Relaxed crystal structures

K2ZnMnF6 (P4/mmm), relaxed in r2SCAN+U:
{"group": "P4/mmm", "cell": {"a": 4.129, "c": 8.222}, "sites": [["K", "2g", 0, 0, 0.2418], ["Zn", "1c", 0.5, 0.5, 0], ["Mn", "1d", 0.5, 0.5, 0.5], ["F", "2e", 0, 0.5, 0.5], ["F", "2f", 0, 0.5, 0], ["F", "2h", 0.5, 0.5, 0.2414]]}

KMnF4 (P21/c), relaxed in r2SCAN+U:
{"group": "P2_1/c", "cell": {"a": 5.942, "b": 5.462, "c": 5.515, "beta": 97.48}, "sites": [["K", "2d", 0.5, 0, 0.5], ["Mn", "2a", 0, 0, 0], ["F", "4e", 0.2944, 0.8993, 0.0503], ["F", "4e", 0.0865, 0.2695, 0.2067]]}

KMnF4 (P21/c), relaxed in r2SCAN+U:
{"group": "P2_1/c", "cell": {"a": 5.931, "b": 5.573, "c": 5.213, "beta": 90.19}, "sites": [["K", "2d", 0.5, 0, 0.5], ["Mn", "2a", 0, 0, 0], ["F", "4e", 0.2904, 0.9025, -0.0478], ["F", "4e", 0.0939, 0.3253, 0.7893]]}

KMnF4 (Cmc21), relaxed in r2SCAN+U:
{"group": "Cmc2_1", "cell": {"a": 4.127, "b": 14.668, "c": 5.761}, "sites": [["K", "4a", 0.5, 0.3463, 0.435], ["Mn", "4a", 0, 0.4147, -0.0291], ["F", "4a", 0, 0.3419, 0.7107], ["F", "4a", 0, 0.3142, 0.1514], ["F", "4a", 0, 0.4804, 0.2815], ["F", "4a", 0.5, 0.427, -0.0079]]}

KMnF4 (C2/c), relaxed in r2SCAN+U:
{"group": "C2/c", "cell": {"a": 12.549, "b": 5.253, "c": 5.55, "beta": 110.44}, "sites": [["K", "4e", 0, 0.2145, 0.25], ["Mn", "4c", 0.25, 0.25, 0], ["F", "8f", 0.3929, 0.1321, 0.0593], ["F", "8f", 0.3054, 0.5638, 0.8108]]}

KMnF4 (C2/c), relaxed in r2SCAN:
{"group": "C2/c", "cell": {"a": 12.531, "b": 5.249, "c": 5.552, "beta": 110.44}, "sites": [["K", "4e", 0, 0.2144, 0.25], ["Mn", "4c", 0.25, 0.25, 0], ["F", "8f", 0.393, 0.1333, 0.0602], ["F", "8f", 0.3047, 0.5632, 0.8087]]}
